Relaxed surfaces of K2Sc6Te9 (P63/mcm)

Miller indices refer to the conventional cell with roughly a = 7.2 Å, c = 23.4 Å. A slab's termination, or an adsorbate's site, needn't be the most stable one. Unless it was free, the lattice is the bulk crystal's, which may come from another functional.

A (0001) slab with Sc6Te9 beyond the crystal's formula (4 K, 18 Sc and 27 Te atoms), relaxed in r2SCAN+rVV10:
49
Lattice="7.2384 0 0 -3.6192 6.2686 0 0 0 45.8322" pbc="T T F"
Te 2.414 0 7.734
Te -1.207 2.091 7.734
Te 2.412 4.178 7.734
Sc 0 0 9.211
Sc 3.619 2.09 9.215
Sc 0 4.179 9.215
Te 4.829 0 11.112
Te 1.205 2.087 11.112
Te -2.415 4.182 11.112
Sc 0 0 12.922
Sc 3.619 2.09 12.905
Sc 0 4.179 12.905
Te 2.403 0 14.495
Te -1.201 2.081 14.495
Te 2.418 4.188 14.495
K 3.619 2.09 17.023
K 0 4.179 17.023
Te 4.833 0 19.546
Te 1.203 2.083 19.546
Te -2.416 4.185 19.546
Sc 0 0 21.107
Sc 3.619 2.09 21.134
Sc 0 4.179 21.134
Te 2.406 0 22.916
Te -1.203 2.083 22.916
Te 2.416 4.185 22.916
Sc 0 0 24.725
Sc 3.619 2.09 24.698
Sc 0 4.179 24.698
Te 4.833 0 26.286
Te 1.203 2.083 26.286
Te -2.416 4.185 26.286
K 3.619 2.09 28.81
K 0 4.179 28.81
Te 2.403 0 31.337
Te -1.201 2.081 31.337
Te 2.418 4.188 31.337
Sc 0 0 32.91
Sc 3.619 2.09 32.927
Sc 0 4.179 32.927
Te 4.829 0 34.72
Te 1.205 2.087 34.72
Te -2.415 4.182 34.72
Sc 0 0 36.621
Sc 3.619 2.09 36.617
Sc 0 4.179 36.617
Te 2.414 0 38.099
Te -1.207 2.091 38.099
Te 2.412 4.178 38.099

A (0001) slab with Sc6Te9 beyond the crystal's formula (10 K, 36 Sc and 54 Te atoms), relaxed in r2SCAN+rVV10:
100
Lattice="7.2384 0 0 0 12.5372 0 0 0 50.8702" pbc="T T F"
K 3.608 10.448 7.94
Te 2.403 0.013 10.295
Te 6.034 2.09 10.257
Te 2.419 4.178 10.262
Te 6.036 6.27 10.257
Te 2.401 8.347 10.295
Te 6.044 10.447 10.285
Sc 7.216 0.028 11.809
Sc 3.639 2.117 11.79
Sc 0.007 4.179 11.766
Sc 3.639 6.241 11.784
Sc 7.216 8.33 11.815
Sc 3.614 10.448 11.866
Te 1.211 2.093 13.643
Te 4.836 4.182 13.649
Te 1.217 6.262 13.643
Te 1.187 10.451 13.645
Te 4.825 0.01 13.652
Te 4.82 8.345 13.652
Sc 3.617 2.093 15.441
Sc 0.003 4.179 15.44
Sc 0.001 8.355 15.438
Sc 3.614 10.447 15.432
Sc 0.001 0.003 15.455
Sc 3.617 6.266 15.457
Te 2.402 0.001 17.025
Te 6.038 2.082 17.023
Te 2.418 4.189 17.028
Te 6.022 6.267 17.023
Te 2.418 8.347 17.024
Te 6.036 10.457 17.02
K 3.62 2.087 19.55
K 0 8.361 19.546
K 3.621 10.447 19.544
K 7.237 4.18 19.551
Te 4.837 0 22.067
Te 1.202 2.081 22.067
Te 4.821 4.188 22.067
Te 1.217 6.269 22.066
Te 4.821 8.349 22.066
Te 1.202 10.457 22.066
Sc 0.001 0 23.63
Sc 3.619 6.269 23.629
Sc 3.62 2.089 23.652
Sc 0.001 4.18 23.652
Sc 0 8.359 23.652
Sc 3.62 10.447 23.652
Te 2.407 0 25.435
Te 6.036 2.084 25.435
Te 2.416 4.185 25.435
Te 6.026 6.269 25.435
Te 2.416 8.353 25.435
Te 6.036 10.453 25.435
Sc 0.001 0 27.241
Sc 3.62 2.089 27.218
Sc 0.001 4.18 27.218
Sc 3.619 6.269 27.241
Sc 0 8.359 27.219
Sc 3.62 10.447 27.219
Te 4.837 0 28.804
Te 1.202 2.081 28.803
Te 4.821 4.188 28.803
Te 1.217 6.269 28.804
Te 4.821 8.349 28.804
Te 1.202 10.457 28.804
K 3.62 2.087 31.321
K 7.237 4.18 31.319
K 0 8.361 31.324
K 3.621 10.447 31.326
Te 2.402 0.001 33.846
Te 6.038 2.082 33.847
Te 2.418 4.189 33.842
Te 6.022 6.267 33.847
Te 2.418 8.347 33.846
Te 6.036 10.457 33.85
Sc 0.001 0.003 35.415
Sc 3.617 2.093 35.43
Sc 0.003 4.179 35.43
Sc 3.617 6.266 35.413
Sc 0.001 8.355 35.432
Sc 3.614 10.447 35.438
Te 4.825 0.01 37.218
Te 1.211 2.093 37.227
Te 4.836 4.182 37.221
Te 1.217 6.262 37.227
Te 4.82 8.345 37.218
Te 1.187 10.451 37.225
Sc 3.614 10.448 39.004
Sc 7.216 0.028 39.061
Sc 3.639 2.117 39.08
Sc 0.007 4.179 39.104
Sc 3.639 6.241 39.086
Sc 7.216 8.33 39.055
Te 2.403 0.013 40.575
Te 6.034 2.09 40.613
Te 2.419 4.178 40.608
Te 6.036 6.27 40.613
Te 2.401 8.347 40.575
Te 6.044 10.447 40.585
K 3.608 10.448 42.93

A (0001) slab (4 K, 12 Sc and 18 Te atoms), relaxed in r2SCAN+rVV10:
34
Lattice="7.2384 0 0 -3.6192 6.2686 0 0 0 39.1001" pbc="T T F"
K 3.619 2.09 8.039
Te 1.179 2.091 10.28
Te -2.397 4.202 10.28
Te 1.219 6.244 10.28
Sc 0 0 11.848
Sc 3.619 2.09 11.876
Sc 0 4.179 11.856
Te -1.202 2.086 13.652
Te 2.414 4.185 13.652
Te -1.212 6.267 13.652
Sc 3.619 2.09 15.433
Sc 0 4.179 15.44
Sc 0 0 15.46
Te 4.836 0.001 17.023
Te 1.202 2.081 17.023
Te 4.82 4.187 17.023
K 3.619 2.09 19.547
K 0 4.179 19.553
Te -1.201 2.081 22.077
Te 2.417 4.188 22.077
Te -1.216 6.268 22.077
Sc 0 0 23.641
Sc 3.619 2.09 23.66
Sc 0 4.179 23.667
Te 4.831 0.002 25.448
Te 1.205 2.084 25.448
Te 4.821 4.183 25.448
Sc 3.619 2.09 27.244
Sc 0 4.179 27.224
Sc 0 0 27.252
Te 2.4 0.025 28.82
Te 6.017 2.066 28.82
Te 2.441 4.177 28.82
K 0 4.179 31.061
